Relaxed structures: La4AsTe7

One point defect at a time was put into La4AsTe7: Te interstitial; H interstitial. The perfect cell has 24 atoms. Its lattice was held, and the atoms relaxed.

A neutral Te interstitial in La4AsTe7 (P-4m2), 24-atom cell, relaxed in r2SCAN:
25
Lattice="4.4804 -4.4804 0 -4.4804 -4.4804 0 0 -4.4804 -18.7683" pbc="T T T"
La 0.015 -11.201 -16.785
La -0.015 -6.721 -16.785
Te 2.24 -9.549 -15.202
Te -2.24 -8.372 -15.202
Te 2.24 -6.721 -14.75
Te 0.129 -11.201 -12.276
Te -0.129 -6.721 -12.276
La -2.24 -8.993 -11.712
La 2.24 -8.928 -11.712
Te 0 -8.961 -9.157
Te -2.24 -6.721 -9.16
Te 2.24 -6.721 -9.155
Te 0 -4.48 -9.157
La -0.004 -6.721 -6.67
La 0.004 -2.24 -6.67
Te -2.24 -4.478 -5.889
Te 2.24 -4.483 -5.889
Te -0.002 -6.721 -3.471
Te 0.002 -2.24 -3.471
La -2.24 -4.482 -2.644
La 2.24 -4.479 -2.644
As 0 -8.961 -0.261
Te -2.24 -6.721 -0.271
Te 2.24 -6.721 -0.303
As 0 -4.48 -0.261

A neutral Te interstitial in La4AsTe7 (P-4m2), 24-atom cell, relaxed in PBEsol:
25
Lattice="4.407 -4.407 0 -4.407 -4.407 0 0 -4.407 -18.3977" pbc="T T T"
La -0.033 -11.017 -16.423
La 0.033 -6.61 -16.423
Te 2.203 -9.398 -14.922
Te -2.203 -8.23 -14.922
Te 2.203 -6.61 -14.308
Te 0.183 -11.017 -12.022
Te -0.183 -6.61 -12.022
La -2.203 -8.889 -11.496
La 2.203 -8.739 -11.496
Te 0 -8.814 -8.999
Te -2.203 -6.61 -9.011
Te 2.203 -6.61 -8.978
Te 0 -4.407 -8.999
La -0.007 -6.61 -6.559
La 0.007 -2.203 -6.559
Te -2.203 -4.404 -5.802
Te 2.203 -4.41 -5.802
Te -0.004 -6.61 -3.389
Te 0.004 -2.203 -3.389
La -2.203 -4.4 -2.598
La 2.203 -4.413 -2.598
As 0 -8.814 -0.256
Te -2.203 -6.61 -0.284
Te 2.203 -6.61 -0.274
As 0 -4.407 -0.256

A neutral H interstitial in La4AsTe7 (P-4m2), 24-atom cell, relaxed in r2SCAN:
25
Lattice="4.4804 -4.4804 0 -4.4804 -4.4804 0 0 -4.4804 -18.7683" pbc="T T T"
La 0.011 -11.201 -16.348
La -0.011 -6.721 -16.348
Te -2.24 -9.005 -15.426
Te 2.24 -8.917 -15.426
Te 0.208 -11.201 -12.966
Te -0.208 -6.721 -12.966
H 2.24 -6.721 -12.597
La -2.24 -9.099 -12.125
La 2.24 -8.823 -12.125
Te 0 -8.961 -9.4
Te -2.24 -6.721 -9.41
Te 2.24 -6.721 -9.383
Te 0 -4.48 -9.4
La -0.011 -6.721 -6.799
La 0.011 -2.24 -6.799
Te -2.24 -4.475 -5.944
Te 2.24 -4.486 -5.944
Te 0 -6.721 -3.493
Te 0 -2.24 -3.493
La -2.24 -4.482 -2.549
La 2.24 -4.479 -2.549
As 0 -8.961 -0.07
Te -2.24 -6.721 -0.071
Te 2.24 -6.721 -0.069
As 0 -4.48 -0.07

A neutral H interstitial in La4AsTe7 (P-4m2), 24-atom cell, relaxed in PBEsol:
25
Lattice="4.407 -4.407 0 -4.407 -4.407 0 0 -4.407 -18.3977" pbc="T T T"
La 0.007 -11.017 -16.028
La -0.007 -6.61 -16.028
Te -2.203 -8.84 -15.094
Te 2.203 -8.787 -15.094
Te 0.153 -11.017 -12.692
Te -0.153 -6.61 -12.692
H 2.203 -6.61 -12.475
La -2.203 -8.908 -11.823
La 2.203 -8.72 -11.823
Te 0 -8.814 -9.222
Te -2.203 -6.61 -9.241
Te 2.203 -6.61 -9.211
Te 0 -4.407 -9.222
La -0.008 -6.61 -6.688
La 0.008 -2.203 -6.688
Te -2.203 -4.403 -5.843
Te 2.203 -4.411 -5.843
Te 0 -6.61 -3.42
Te 0 -2.203 -3.42
La -2.203 -4.408 -2.496
La 2.203 -4.406 -2.496
As 0 -8.814 -0.062
Te -2.203 -6.61 -0.062
Te 2.203 -6.61 -0.064
As 0 -4.407 -0.062
